Relaxed point defects in ZrZnCu4 (F-43m)

Each is one defect in a periodic cell, named by the atoms that it adds and removes. Nearby atoms may have rearranged, and its site needn't be the most stable one. Unless it was free, the lattice is the bulk crystal's, which may come from another functional.

One interstitial H atom (Cu32HZn8Zr8), relaxed in r2SCAN with the lattice free:
49
Lattice="6.8665 0.0194 -6.9351 -6.8859 -6.8859 0 -6.847 6.847 0" pbc="T T T"
Cu -0.861 -4.289 -6.092
Cu 0.853 -2.575 -6.093
Cu 2.589 -0.839 -6.093
Cu -2.558 0.861 -6.069
Cu 4.304 0.876 -6.092
Cu -0.846 2.573 -6.069
Cu -4.234 -0.815 -5.979
Cu 0.83 4.249 -5.979
Zn -1.724 -1.707 -5.213
Zn -5.126 1.695 -5.213
Zn 1.722 1.738 -5.213
Zn -1.681 5.141 -5.213
Cu -2.589 -4.283 -4.361
Cu 0.854 -0.839 -4.375
Cu -7.702 0.83 -4.361
Cu -4.258 4.273 -4.375
Cu -4.285 -2.586 -4.301
Cu -6.005 -0.866 -4.301
Cu -0.841 0.855 -4.325
Cu -2.564 2.578 -4.325
Zr -3.414 -6.842 -3.51
Zr -0.029 -3.457 -3.51
Zr -6.881 -3.462 -3.435
Zr -3.409 0.01 -3.435
Cu -4.284 -4.297 -2.604
Cu -2.574 -2.588 -2.604
Cu -7.716 -0.865 -2.604
Cu -0.83 -0.87 -2.607
Cu -6.007 0.845 -2.604
Cu 0.884 0.844 -2.607
Cu -4.289 2.59 -2.607
Cu -2.575 4.303 -2.607
Zn -5.126 5.14 -1.994
Zn -5.145 -1.726 -1.744
Zn -8.569 1.697 -1.739
Zn -1.702 1.717 -1.721
Cu -6.017 -4.311 -0.87
Cu -7.73 -2.598 -0.87
Cu -9.429 -0.857 -0.875
Cu -2.561 -0.855 -0.87
Cu -11.123 0.837 -0.875
Cu -4.274 0.858 -0.87
Cu -6.014 2.558 -0.875
Cu -7.708 4.252 -0.875
H -5.126 5.14 -0.126
Zr -10.321 -3.436 -0.012
Zr -3.432 -3.439 -0.013
Zr -13.702 -0.055 -0.012
Zr -6.858 -0.013 -0.013
